Relaxed crystal structures

La16In15IrO48 (P-1), relaxed in r2SCANh:
{"group": "P-1", "cell": {"a": 11.851, "b": 11.627, "c": 11.419, "alpha": 60.65, "beta": 90, "gamma": 59.22}, "sites": [["Ir", "1a", 0, 0, 0], ["In", "1b", 0, 0, 0.5], ["In", "1c", 0, 0.5, 0], ["In", "1d", 0.5, 0, 0], ["In", "1e", 0.5, 0.5, 0], ["In", "1f", 0.5, 0, 0.5], ["In", "1g", 0, 0.5, 0.5], ["In", "1h", 0.5, 0.5, 0.5], ["In", "2i", 0.2515, -0.0024, 0.2517], ["In", "2i", 0.2508, 0.0013, 0.7486], ["In", "2i", 0.2499, 0.4993, 0.2482], ["In", "2i", 0.2492, 0.5014, 0.7494], ["La", "2i", 0.4007, 0.2511, 0.1143], ["La", "2i", 0.9059, 0.2429, 0.1163], ["La", "2i", 0.3995, 0.2533, 0.6162], ["La", "2i", 0.9033, 0.2465, 0.6239], ["La", "2i", 0.1506, 0.2497, 0.3819], ["La", "2i", 0.6511, 0.2528, 0.3806], ["La", "2i", 0.1512, 0.2481, 0.8829], ["La", "2i", 0.6596, 0.2432, 0.8865], ["O", "2i", 0.1041, 0.2478, 0.1801], ["O", "2i", 0.604, 0.2489, 0.1807], ["O", "2i", 0.1044, 0.2503, 0.68], ["O", "2i", 0.6025, 0.251, 0.6806], ["O", "2i", 0.3521, 0.2497, 0.3168], ["O", "2i", 0.8535, 0.2492, 0.3171], ["O", "2i", 0.352, 0.2502, 0.8191], ["O", "2i", 0.86, 0.2438, 0.8274], ["O", "2i", 0.3688, 0.0593, 0.121], ["O", "2i", 0.8765, 0.0516, 0.1232], ["O", "2i", 0.3698, 0.0625, 0.6199], ["O", "2i", 0.8719, 0.0585, 0.6236], ["O", "2i", 0.1216, 0.0522, 0.0684], ["O", "2i", 0.621, 0.0583, 0.0698], ["O", "2i", 0.1214, 0.0584, 0.5696], ["O", "2i", 0.6198, 0.0622, 0.5663], ["O", "2i", 0.1792, 0.4447, 0.4285], ["O", "2i", 0.682, 0.4388, 0.4332], ["O", "2i", 0.1796, 0.4398, 0.9309], ["O", "2i", 0.6815, 0.4388, 0.9332], ["O", "2i", 0.427, 0.4452, 0.3748], ["O", "2i", 0.9309, 0.4403, 0.3781], ["O", "2i", 0.4319, 0.4395, 0.8774], ["O", "2i", 0.9309, 0.4396, 0.8791]]}

La16In14HfRuO48 (P-1), relaxed in r2SCANh:
{"group": "P-1", "cell": {"a": 11.854, "b": 11.629, "c": 11.417, "alpha": 60.65, "beta": 90.08, "gamma": 59.26}, "sites": [["Ru", "1a", 0, 0, 0], ["Hf", "1b", 0, 0, 0.5], ["In", "1c", 0, 0.5, 0], ["In", "1d", 0.5, 0, 0], ["In", "1e", 0.5, 0.5, 0], ["In", "1f", 0.5, 0, 0.5], ["In", "1g", 0, 0.5, 0.5], ["In", "1h", 0.5, 0.5, 0.5], ["In", "2i", 0.2525, -0.0017, 0.2524], ["In", "2i", 0.2501, 0.0011, 0.7466], ["In", "2i", 0.2517, 0.4965, 0.2491], ["In", "2i", 0.2478, 0.5038, 0.748], ["La", "2i", 0.4004, 0.2527, 0.1118], ["La", "2i", 0.9086, 0.2408, 0.1116], ["La", "2i", 0.3997, 0.2523, 0.6182], ["La", "2i", 0.9024, 0.2454, 0.632], ["La", "2i", 0.1497, 0.2528, 0.3807], ["La", "2i", 0.6456, 0.258, 0.3783], ["La", "2i", 0.1517, 0.2464, 0.8832], ["La", "2i", 0.6654, 0.2375, 0.8898], ["O", "2i", 0.1052, 0.248, 0.1813], ["O", "2i", 0.6029, 0.2489, 0.1819], ["O", "2i", 0.1033, 0.2501, 0.6786], ["O", "2i", 0.6043, 0.2508, 0.6803], ["O", "2i", 0.3529, 0.2487, 0.3158], ["O", "2i", 0.8599, 0.2406, 0.3233], ["O", "2i", 0.3515, 0.2512, 0.8199], ["O", "2i", 0.8555, 0.2519, 0.8259], ["O", "2i", 0.3731, 0.0568, 0.1243], ["O", "2i", 0.8755, 0.0504, 0.13], ["O", "2i", 0.366, 0.0654, 0.6163], ["O", "2i", 0.8761, 0.0549, 0.6196], ["O", "2i", 0.1254, 0.0532, 0.0719], ["O", "2i", 0.6229, 0.0557, 0.0714], ["O", "2i", 0.1177, 0.0564, 0.5656], ["O", "2i", 0.6186, 0.0643, 0.5651], ["O", "2i", 0.1795, 0.4431, 0.4293], ["O", "2i", 0.6834, 0.4355, 0.4341], ["O", "2i", 0.1791, 0.4419, 0.9297], ["O", "2i", 0.6809, 0.4403, 0.9335], ["O", "2i", 0.427, 0.4419, 0.3789], ["O", "2i", 0.9308, 0.4405, 0.3779], ["O", "2i", 0.4319, 0.4422, 0.8742], ["O", "2i", 0.9314, 0.4408, 0.8776]]}

TlLa16In14IrO48 (P-1), relaxed in r2SCANh:
{"group": "P-1", "cell": {"a": 11.881, "b": 11.645, "c": 11.43, "alpha": 60.67, "beta": 89.98, "gamma": 59.17}, "sites": [["Ir", "1a", 0, 0, 0], ["Tl", "1b", 0, 0, 0.5], ["In", "1c", 0, 0.5, 0], ["In", "1d", 0.5, 0, 0], ["In", "1e", 0.5, 0.5, 0], ["In", "1f", 0.5, 0, 0.5], ["In", "1g", 0, 0.5, 0.5], ["In", "1h", 0.5, 0.5, 0.5], ["In", "2i", 0.2527, -0.0023, 0.2506], ["In", "2i", 0.2522, 0.0017, 0.7495], ["In", "2i", 0.2505, 0.4993, 0.248], ["In", "2i", 0.2505, 0.4997, 0.7504], ["La", "2i", 0.4008, 0.2513, 0.1142], ["La", "2i", 0.9067, 0.2421, 0.1142], ["La", "2i", 0.3993, 0.2538, 0.616], ["La", "2i", 0.9036, 0.2484, 0.624], ["La", "2i", 0.1512, 0.2515, 0.3807], ["La", "2i", 0.6498, 0.2534, 0.3803], ["La", "2i", 0.1515, 0.249, 0.8828], ["La", "2i", 0.6598, 0.2425, 0.8867], ["O", "2i", 0.1036, 0.2477, 0.1803], ["O", "2i", 0.6031, 0.2488, 0.181], ["O", "2i", 0.1051, 0.2511, 0.6804], ["O", "2i", 0.6009, 0.2514, 0.681], ["O", "2i", 0.3526, 0.25, 0.317], ["O", "2i", 0.8466, 0.2559, 0.3091], ["O", "2i", 0.3523, 0.2497, 0.819], ["O", "2i", 0.86, 0.2438, 0.8281], ["O", "2i", 0.3689, 0.0598, 0.1205], ["O", "2i", 0.8765, 0.0507, 0.1235], ["O", "2i", 0.3712, 0.0625, 0.6206], ["O", "2i", 0.8684, 0.0625, 0.6272], ["O", "2i", 0.1222, 0.0524, 0.0668], ["O", "2i", 0.6205, 0.0584, 0.0693], ["O", "2i", 0.1244, 0.0619, 0.5697], ["O", "2i", 0.6203, 0.0616, 0.5664], ["O", "2i", 0.1789, 0.4461, 0.4277], ["O", "2i", 0.6821, 0.439, 0.4332], ["O", "2i", 0.1798, 0.4377, 0.9314], ["O", "2i", 0.6815, 0.4386, 0.9333], ["O", "2i", 0.427, 0.4455, 0.3746], ["O", "2i", 0.9307, 0.4403, 0.3779], ["O", "2i", 0.4335, 0.4369, 0.8791], ["O", "2i", 0.9302, 0.4403, 0.8788]]}

La16AuIn15O48 (P-1), relaxed in r2SCANh:
{"group": "P-1", "cell": {"a": 11.972, "b": 11.721, "c": 11.453, "alpha": 60.08, "beta": 88.97, "gamma": 58.41}, "sites": [["Au", "1a", 0, 0, 0], ["In", "1b", 0, 0, 0.5], ["In", "1c", 0, 0.5, 0], ["In", "1d", 0.5, 0, 0], ["In", "1e", 0.5, 0.5, 0], ["In", "1f", 0.5, 0, 0.5], ["In", "1g", 0, 0.5, 0.5], ["In", "1h", 0.5, 0.5, 0.5], ["In", "2i", 0.2578, 0.0023, 0.2577], ["In", "2i", 0.2501, 0.0012, 0.7501], ["In", "2i", 0.2501, 0.5008, 0.2459], ["In", "2i", 0.2489, 0.5013, 0.7517], ["La", "2i", 0.4032, 0.2515, 0.1154], ["La", "2i", 0.9141, 0.2417, 0.1166], ["La", "2i", 0.3991, 0.252, 0.6176], ["La", "2i", 0.9026, 0.248, 0.6169], ["La", "2i", 0.1523, 0.2512, 0.3864], ["La", "2i", 0.6507, 0.2566, 0.3777], ["La", "2i", 0.1539, 0.2484, 0.8822], ["La", "2i", 0.6555, 0.2431, 0.8792], ["O", "2i", 0.1031, 0.254, 0.1885], ["O", "2i", 0.6046, 0.2477, 0.1812], ["O", "2i", 0.1026, 0.2505, 0.6788], ["O", "2i", 0.5982, 0.2516, 0.6754], ["O", "2i", 0.352, 0.2505, 0.3169], ["O", "2i", 0.8533, 0.2501, 0.3153], ["O", "2i", 0.3542, 0.2507, 0.8212], ["O", "2i", 0.8609, 0.2364, 0.8293], ["O", "2i", 0.3905, 0.0483, 0.1377], ["O", "2i", 0.8828, 0.0498, 0.122], ["O", "2i", 0.3679, 0.0638, 0.6198], ["O", "2i", 0.8682, 0.0609, 0.6192], ["O", "2i", 0.1417, 0.0655, 0.0781], ["O", "2i", 0.6293, 0.0526, 0.0682], ["O", "2i", 0.1175, 0.0602, 0.5733], ["O", "2i", 0.6171, 0.065, 0.5592], ["O", "2i", 0.1786, 0.4471, 0.4263], ["O", "2i", 0.6817, 0.4394, 0.4313], ["O", "2i", 0.1814, 0.436, 0.9337], ["O", "2i", 0.6842, 0.4362, 0.9365], ["O", "2i", 0.4234, 0.4542, 0.3683], ["O", "2i", 0.9284, 0.4417, 0.3791], ["O", "2i", 0.4331, 0.4403, 0.8763], ["O", "2i", 0.9308, 0.4355, 0.8825]]}

La16AgIn15O48 (P-1), relaxed in r2SCANh:
{"group": "P-1", "cell": {"a": 11.941, "b": 11.701, "c": 11.44, "alpha": 60.22, "beta": 89.23, "gamma": 58.62}, "sites": [["Ag", "1a", 0, 0, 0], ["In", "1b", 0, 0, 0.5], ["In", "1c", 0, 0.5, 0], ["In", "1d", 0.5, 0, 0], ["In", "1e", 0.5, 0.5, 0], ["In", "1f", 0.5, 0, 0.5], ["In", "1g", 0, 0.5, 0.5], ["In", "1h", 0.5, 0.5, 0.5], ["In", "2i", 0.2559, 0.0013, 0.2557], ["In", "2i", 0.2503, 0.0015, 0.7499], ["In", "2i", 0.2501, 0.5001, 0.2468], ["In", "2i", 0.2487, 0.5013, 0.751], ["La", "2i", 0.4026, 0.2514, 0.1152], ["La", "2i", 0.912, 0.2427, 0.1162], ["La", "2i", 0.3996, 0.2519, 0.6176], ["La", "2i", 0.9028, 0.2475, 0.6187], ["La", "2i", 0.1519, 0.2506, 0.3855], ["La", "2i", 0.6512, 0.2555, 0.3786], ["La", "2i", 0.1536, 0.2471, 0.8838], ["La", "2i", 0.6561, 0.244, 0.8806], ["O", "2i", 0.1034, 0.2528, 0.1867], ["O", "2i", 0.6048, 0.2478, 0.1808], ["O", "2i", 0.1031, 0.2505, 0.6795], ["O", "2i", 0.5992, 0.2516, 0.6768], ["O", "2i", 0.3521, 0.2504, 0.317], ["O", "2i", 0.8536, 0.2499, 0.3156], ["O", "2i", 0.3536, 0.2505, 0.8207], ["O", "2i", 0.8601, 0.2397, 0.8285], ["O", "2i", 0.3855, 0.0512, 0.1337], ["O", "2i", 0.8816, 0.0497, 0.1217], ["O", "2i", 0.3687, 0.063, 0.6203], ["O", "2i", 0.8684, 0.061, 0.6192], ["O", "2i", 0.1363, 0.0628, 0.0766], ["O", "2i", 0.6276, 0.054, 0.0681], ["O", "2i", 0.1182, 0.0597, 0.5731], ["O", "2i", 0.618, 0.0641, 0.5611], ["O", "2i", 0.179, 0.4458, 0.4272], ["O", "2i", 0.6818, 0.4392, 0.4318], ["O", "2i", 0.181, 0.4369, 0.9331], ["O", "2i", 0.6833, 0.4368, 0.9354], ["O", "2i", 0.4246, 0.4516, 0.37], ["O", "2i", 0.9292, 0.4405, 0.3796], ["O", "2i", 0.4325, 0.4404, 0.8764], ["O", "2i", 0.9308, 0.4363, 0.882]]}

La16In14SnRuO48 (P-1), relaxed in r2SCANh:
{"group": "P-1", "cell": {"a": 11.849, "b": 11.626, "c": 11.415, "alpha": 60.66, "beta": 90.06, "gamma": 59.21}, "sites": [["Ru", "1a", 0, 0, 0], ["Sn", "1b", 0, 0, 0.5], ["In", "1c", 0, 0.5, 0], ["In", "1d", 0.5, 0, 0], ["In", "1e", 0.5, 0.5, 0], ["In", "1f", 0.5, 0, 0.5], ["In", "1g", 0, 0.5, 0.5], ["In", "1h", 0.5, 0.5, 0.5], ["In", "2i", 0.2524, -0.001, 0.2522], ["In", "2i", 0.2504, 0.0002, 0.7471], ["In", "2i", 0.2518, 0.4966, 0.2492], ["In", "2i", 0.2476, 0.5037, 0.7476], ["La", "2i", 0.4, 0.2533, 0.1115], ["La", "2i", 0.9087, 0.2403, 0.1121], ["La", "2i", 0.3997, 0.2523, 0.6177], ["La", "2i", 0.9025, 0.2453, 0.6311], ["La", "2i", 0.1495, 0.2528, 0.3805], ["La", "2i", 0.6477, 0.2559, 0.3795], ["La", "2i", 0.1514, 0.2461, 0.8829], ["La", "2i", 0.6651, 0.2382, 0.8891], ["O", "2i", 0.1054, 0.2482, 0.181], ["O", "2i", 0.6024, 0.2492, 0.1817], ["O", "2i", 0.1034, 0.2495, 0.6782], ["O", "2i", 0.6053, 0.2503, 0.6799], ["O", "2i", 0.3528, 0.2487, 0.3158], ["O", "2i", 0.8611, 0.2391, 0.3242], ["O", "2i", 0.3513, 0.251, 0.8196], ["O", "2i", 0.8556, 0.2519, 0.8252], ["O", "2i", 0.3727, 0.0574, 0.1238], ["O", "2i", 0.8749, 0.0508, 0.1294], ["O", "2i", 0.3652, 0.0655, 0.616], ["O", "2i", 0.8768, 0.0551, 0.6192], ["O", "2i", 0.125, 0.0532, 0.0725], ["O", "2i", 0.6227, 0.0563, 0.0709], ["O", "2i", 0.1183, 0.0552, 0.5648], ["O", "2i", 0.6181, 0.0643, 0.5656], ["O", "2i", 0.1795, 0.4431, 0.4293], ["O", "2i", 0.6832, 0.4366, 0.434], ["O", "2i", 0.1788, 0.4429, 0.929], ["O", "2i", 0.6811, 0.4397, 0.9338], ["O", "2i", 0.4277, 0.4416, 0.3787], ["O", "2i", 0.9307, 0.4412, 0.3776], ["O", "2i", 0.4307, 0.4434, 0.8735], ["O", "2i", 0.9315, 0.4406, 0.8777]]}

La16ZnPdIn14O48 (P-1), relaxed in r2SCANh:
{"group": "P-1", "cell": {"a": 11.815, "b": 11.611, "c": 11.408, "alpha": 60.62, "beta": 89.97, "gamma": 59.2}, "sites": [["Pd", "1a", 0, 0, 0], ["Zn", "1b", 0, 0, 0.5], ["In", "1c", 0, 0.5, 0], ["In", "1d", 0.5, 0, 0], ["In", "1e", 0.5, 0.5, 0], ["In", "1f", 0.5, 0, 0.5], ["In", "1g", 0, 0.5, 0.5], ["In", "1h", 0.5, 0.5, 0.5], ["In", "2i", 0.2508, -0.0032, 0.2516], ["In", "2i", 0.252, 0.0011, 0.7499], ["In", "2i", 0.2483, 0.5007, 0.2472], ["In", "2i", 0.2496, 0.4999, 0.749], ["La", "2i", 0.3997, 0.2512, 0.1158], ["La", "2i", 0.904, 0.2427, 0.127], ["La", "2i", 0.3985, 0.2551, 0.613], ["La", "2i", 0.907, 0.2401, 0.618], ["La", "2i", 0.1499, 0.244, 0.3841], ["La", "2i", 0.6613, 0.2446, 0.3846], ["La", "2i", 0.149, 0.2499, 0.8819], ["La", "2i", 0.6548, 0.2496, 0.8831], ["O", "2i", 0.1039, 0.2477, 0.1783], ["O", "2i", 0.6062, 0.2493, 0.1794], ["O", "2i", 0.1055, 0.2493, 0.6806], ["O", "2i", 0.6024, 0.2506, 0.681], ["O", "2i", 0.3502, 0.2499, 0.3176], ["O", "2i", 0.8583, 0.2481, 0.3249], ["O", "2i", 0.3518, 0.2496, 0.8174], ["O", "2i", 0.8656, 0.2356, 0.8296], ["O", "2i", 0.3645, 0.0623, 0.1176], ["O", "2i", 0.879, 0.052, 0.1175], ["O", "2i", 0.3729, 0.0594, 0.6229], ["O", "2i", 0.8745, 0.0528, 0.6248], ["O", "2i", 0.1172, 0.0509, 0.067], ["O", "2i", 0.6193, 0.0617, 0.0677], ["O", "2i", 0.1228, 0.053, 0.5756], ["O", "2i", 0.6216, 0.0601, 0.5671], ["O", "2i", 0.1786, 0.4451, 0.4276], ["O", "2i", 0.6817, 0.4392, 0.4338], ["O", "2i", 0.1793, 0.4412, 0.9302], ["O", "2i", 0.683, 0.4368, 0.934], ["O", "2i", 0.4274, 0.4471, 0.3716], ["O", "2i", 0.9319, 0.4397, 0.3786], ["O", "2i", 0.4296, 0.4405, 0.8782], ["O", "2i", 0.931, 0.4389, 0.8802]]}

La16AgBiIn14O48 (P-1), relaxed in r2SCANh:
{"group": "P-1", "cell": {"a": 11.943, "b": 11.693, "c": 11.47, "alpha": 60.6, "beta": 90.03, "gamma": 59.21}, "sites": [["Ag", "1a", 0, 0, 0], ["Bi", "1b", 0, 0, 0.5], ["In", "1c", 0, 0.5, 0], ["In", "1d", 0.5, 0, 0], ["In", "1e", 0.5, 0.5, 0], ["In", "1f", 0.5, 0, 0.5], ["In", "1g", 0, 0.5, 0.5], ["In", "1h", 0.5, 0.5, 0.5], ["In", "2i", 0.2567, 0.0029, 0.2514], ["In", "2i", 0.2537, -0.0011, 0.7464], ["In", "2i", 0.2567, 0.492, 0.2525], ["In", "2i", 0.2496, 0.5018, 0.7478], ["La", "2i", 0.3991, 0.2562, 0.1104], ["La", "2i", 0.9105, 0.2426, 0.1068], ["La", "2i", 0.4012, 0.25, 0.6199], ["La", "2i", 0.9013, 0.2505, 0.6301], ["La", "2i", 0.1497, 0.2598, 0.3778], ["La", "2i", 0.6434, 0.2574, 0.3791], ["La", "2i", 0.1529, 0.2486, 0.8811], ["La", "2i", 0.6643, 0.2375, 0.8897], ["O", "2i", 0.1057, 0.2514, 0.1837], ["O", "2i", 0.5957, 0.2514, 0.1836], ["O", "2i", 0.1021, 0.2496, 0.678], ["O", "2i", 0.6042, 0.2495, 0.6814], ["O", "2i", 0.3547, 0.2477, 0.3165], ["O", "2i", 0.8583, 0.2405, 0.3211], ["O", "2i", 0.3521, 0.2511, 0.8208], ["O", "2i", 0.8373, 0.2703, 0.8082], ["O", "2i", 0.3832, 0.0537, 0.1302], ["O", "2i", 0.8648, 0.0618, 0.1402], ["O", "2i", 0.3633, 0.0674, 0.6134], ["O", "2i", 0.8761, 0.0569, 0.6197], ["O", "2i", 0.1328, 0.0648, 0.0739], ["O", "2i", 0.6254, 0.0534, 0.0704], ["O", "2i", 0.1202, 0.058, 0.5578], ["O", "2i", 0.6174, 0.0638, 0.5654], ["O", "2i", 0.1801, 0.4397, 0.4316], ["O", "2i", 0.6832, 0.4356, 0.4336], ["O", "2i", 0.1787, 0.4441, 0.9278], ["O", "2i", 0.6804, 0.4414, 0.9334], ["O", "2i", 0.4329, 0.4312, 0.3874], ["O", "2i", 0.9288, 0.442, 0.3778], ["O", "2i", 0.4314, 0.4441, 0.8722], ["O", "2i", 0.9301, 0.443, 0.8749]]}

La16AgBiIn14O48 (P1), relaxed in r2SCANh:
{"group": "P1", "cell": {"a": 11.932, "b": 11.684, "c": 11.467, "alpha": 60.66, "beta": 89.87, "gamma": 59.16}, "sites": [["Ag", "1a", -0.001, 0.0045, -0.0053], ["Bi", "1a", 0.2546, -0.0001, 0.2519], ["In", "1a", 0.0009, -0.0007, 0.5013], ["In", "1a", 0.0004, 0.4996, -0.0017], ["In", "1a", 0.5, -0.0004, -0.001], ["In", "1a", 0.5017, 0.4988, 0.0005], ["In", "1a", 0.5021, 0.0022, 0.4986], ["In", "1a", -0.0003, 0.501, 0.4988], ["In", "1a", 0.5001, 0.5, 0.5013], ["In", "1a", 0.7461, -0.0005, 0.7477], ["In", "1a", 0.2536, -0.0009, 0.7454], ["In", "1a", 0.7476, 0.0012, 0.2537], ["In", "1a", 0.2559, 0.4927, 0.2528], ["In", "1a", 0.7444, 0.5074, 0.7457], ["In", "1a", 0.2497, 0.5021, 0.7489], ["In", "1a", 0.7503, 0.4982, 0.2498], ["La", "1a", 0.4014, 0.2587, 0.1104], ["La", "1a", 0.8975, 0.2497, 0.1127], ["La", "1a", 0.4033, 0.2502, 0.6197], ["La", "1a", 0.9023, 0.2459, 0.6232], ["La", "1a", 0.1506, 0.2553, 0.3866], ["La", "1a", 0.6533, 0.2513, 0.3837], ["La", "1a", 0.1486, 0.2561, 0.8713], ["La", "1a", 0.6664, 0.235, 0.8905], ["La", "1a", 0.6017, 0.7467, 0.8853], ["La", "1a", 0.0896, 0.7586, 0.8852], ["La", "1a", 0.6093, 0.7426, 0.3827], ["La", "1a", 0.0968, 0.7506, 0.3742], ["La", "1a", 0.8506, 0.7487, 0.617], ["La", "1a", 0.35, 0.7428, 0.6271], ["La", "1a", 0.8501, 0.7493, 0.1177], ["La", "1a", 0.3356, 0.7572, 0.1042], ["O", "1a", 0.1103, 0.2431, 0.1867], ["O", "1a", 0.5979, 0.2523, 0.1844], ["O", "1a", 0.1025, 0.25, 0.6759], ["O", "1a", 0.6014, 0.2513, 0.6814], ["O", "1a", 0.3535, 0.2472, 0.3167], ["O", "1a", 0.8546, 0.2479, 0.3186], ["O", "1a", 0.3509, 0.2505, 0.8222], ["O", "1a", 0.8357, 0.2725, 0.7996], ["O", "1a", 0.8944, 0.7477, 0.8175], ["O", "1a", 0.4058, 0.7474, 0.8198], ["O", "1a", 0.8966, 0.7502, 0.3198], ["O", "1a", 0.3944, 0.7575, 0.3131], ["O", "1a", 0.6449, 0.7535, 0.6798], ["O", "1a", 0.1477, 0.7505, 0.6828], ["O", "1a", 0.6483, 0.75, 0.1768], ["O", "1a", 0.1625, 0.73, 0.1951], ["O", "1a", 0.3776, 0.0533, 0.1336], ["O", "1a", 0.8592, 0.0691, 0.1298], ["O", "1a", 0.369, 0.0637, 0.6154], ["O", "1a", 0.8726, 0.0576, 0.6244], ["O", "1a", 0.1353, 0.0572, 0.0788], ["O", "1a", 0.6174, 0.0584, 0.0718], ["O", "1a", 0.1287, 0.0537, 0.5627], ["O", "1a", 0.621, 0.0613, 0.5656], ["O", "1a", 0.6171, 0.9483, 0.8679], ["O", "1a", 0.1425, 0.93, 0.8692], ["O", "1a", 0.632, 0.9356, 0.3822], ["O", "1a", 0.135, 0.9399, 0.3742], ["O", "1a", 0.8655, 0.9372, 0.9291], ["O", "1a", 0.3725, 0.9496, 0.9293], ["O", "1a", 0.8819, 0.9383, 0.4356], ["O", "1a", 0.3763, 0.9421, 0.4279], ["O", "1a", 0.1812, 0.4367, 0.4328], ["O", "1a", 0.6798, 0.4445, 0.4313], ["O", "1a", 0.18, 0.4377, 0.9305], ["O", "1a", 0.6797, 0.4425, 0.9305], ["O", "1a", 0.4354, 0.4324, 0.3849], ["O", "1a", 0.9274, 0.443, 0.378], ["O", "1a", 0.4336, 0.4417, 0.8739], ["O", "1a", 0.9312, 0.4364, 0.8804], ["O", "1a", 0.8218, 0.5638, 0.5687], ["O", "1a", 0.3171, 0.5622, 0.5656], ["O", "1a", 0.8232, 0.5534, 0.0704], ["O", "1a", 0.3189, 0.5571, 0.0655], ["O", "1a", 0.5627, 0.5768, 0.6077], ["O", "1a", 0.0723, 0.5529, 0.6259], ["O", "1a", 0.5682, 0.56, 0.1227], ["O", "1a", 0.0711, 0.5548, 0.124]]}

TlLa15In15IrO48 (P1), relaxed in r2SCANh:
{"group": "P1", "cell": {"a": 11.804, "b": 11.6, "c": 11.422, "alpha": 60.74, "beta": 90.3, "gamma": 59.47}, "sites": [["Ir", "1a", -0.0033, 0.002, -0.0024], ["Tl", "1a", 0.3852, 0.2542, 0.6272], ["In", "1a", 0.2514, -0.0015, 0.2516], ["In", "1a", 0, 0.0001, 0.5022], ["In", "1a", 0.0007, 0.4994, 0.0004], ["In", "1a", 0.5012, -0.0021, -0.0001], ["In", "1a", 0.4986, 0.5011, -0.001], ["In", "1a", 0.5015, 0.0028, 0.4999], ["In", "1a", 0.003, 0.4992, 0.5024], ["In", "1a", 0.4932, 0.5001, 0.4978], ["In", "1a", 0.7418, 0.0024, 0.7455], ["In", "1a", 0.253, 0.0028, 0.7497], ["In", "1a", 0.7489, -0.002, 0.2508], ["In", "1a", 0.2541, 0.4968, 0.2508], ["In", "1a", 0.7491, 0.4995, 0.7516], ["In", "1a", 0.2476, 0.5041, 0.7474], ["In", "1a", 0.7509, 0.4988, 0.2526], ["La", "1a", 0.4009, 0.251, 0.1145], ["La", "1a", 0.9033, 0.2436, 0.1179], ["La", "1a", 0.9058, 0.247, 0.6228], ["La", "1a", 0.1511, 0.2499, 0.3788], ["La", "1a", 0.6508, 0.2534, 0.3805], ["La", "1a", 0.1491, 0.2474, 0.886], ["La", "1a", 0.6557, 0.2442, 0.8835], ["La", "1a", 0.6024, 0.7448, 0.8874], ["La", "1a", 0.0913, 0.7614, 0.8832], ["La", "1a", 0.6014, 0.7434, 0.3862], ["La", "1a", 0.096, 0.7579, 0.3738], ["La", "1a", 0.8471, 0.7539, 0.6165], ["La", "1a", 0.3491, 0.7482, 0.6182], ["La", "1a", 0.85, 0.7513, 0.1165], ["La", "1a", 0.3413, 0.7542, 0.1157], ["O", "1a", 0.1048, 0.2479, 0.1789], ["O", "1a", 0.605, 0.249, 0.1805], ["O", "1a", 0.1056, 0.2505, 0.6815], ["O", "1a", 0.5732, 0.2509, 0.6687], ["O", "1a", 0.3538, 0.2497, 0.317], ["O", "1a", 0.854, 0.2494, 0.3207], ["O", "1a", 0.3521, 0.2504, 0.816], ["O", "1a", 0.8563, 0.244, 0.8246], ["O", "1a", 0.8969, 0.7494, 0.8231], ["O", "1a", 0.3962, 0.7536, 0.8176], ["O", "1a", 0.8986, 0.7476, 0.3203], ["O", "1a", 0.396, 0.7516, 0.3207], ["O", "1a", 0.6444, 0.7495, 0.6811], ["O", "1a", 0.1458, 0.7529, 0.6851], ["O", "1a", 0.6494, 0.7482, 0.1844], ["O", "1a", 0.1364, 0.7574, 0.17], ["O", "1a", 0.3665, 0.0617, 0.1173], ["O", "1a", 0.872, 0.055, 0.1186], ["O", "1a", 0.3784, 0.0676, 0.6261], ["O", "1a", 0.8711, 0.0593, 0.6263], ["O", "1a", 0.1191, 0.052, 0.0698], ["O", "1a", 0.6189, 0.0607, 0.0677], ["O", "1a", 0.1248, 0.0594, 0.5699], ["O", "1a", 0.644, 0.0392, 0.5622], ["O", "1a", 0.6412, 0.9268, 0.8904], ["O", "1a", 0.1228, 0.951, 0.876], ["O", "1a", 0.6279, 0.9379, 0.3758], ["O", "1a", 0.1256, 0.9471, 0.3752], ["O", "1a", 0.8707, 0.9555, 0.9259], ["O", "1a", 0.3808, 0.9394, 0.9323], ["O", "1a", 0.8824, 0.94, 0.4279], ["O", "1a", 0.3765, 0.9442, 0.4346], ["O", "1a", 0.1926, 0.4393, 0.4396], ["O", "1a", 0.6815, 0.4386, 0.4361], ["O", "1a", 0.1799, 0.436, 0.9299], ["O", "1a", 0.6799, 0.4373, 0.9324], ["O", "1a", 0.4275, 0.4671, 0.3499], ["O", "1a", 0.9349, 0.4399, 0.3792], ["O", "1a", 0.4317, 0.4376, 0.8777], ["O", "1a", 0.9289, 0.4373, 0.882], ["O", "1a", 0.8222, 0.5531, 0.5729], ["O", "1a", 0.3133, 0.5756, 0.5644], ["O", "1a", 0.8234, 0.5546, 0.0731], ["O", "1a", 0.3165, 0.5611, 0.0632], ["O", "1a", 0.5732, 0.5462, 0.6284], ["O", "1a", 0.0683, 0.5624, 0.6214], ["O", "1a", 0.5698, 0.5621, 0.1192], ["O", "1a", 0.0718, 0.5541, 0.1282]]}
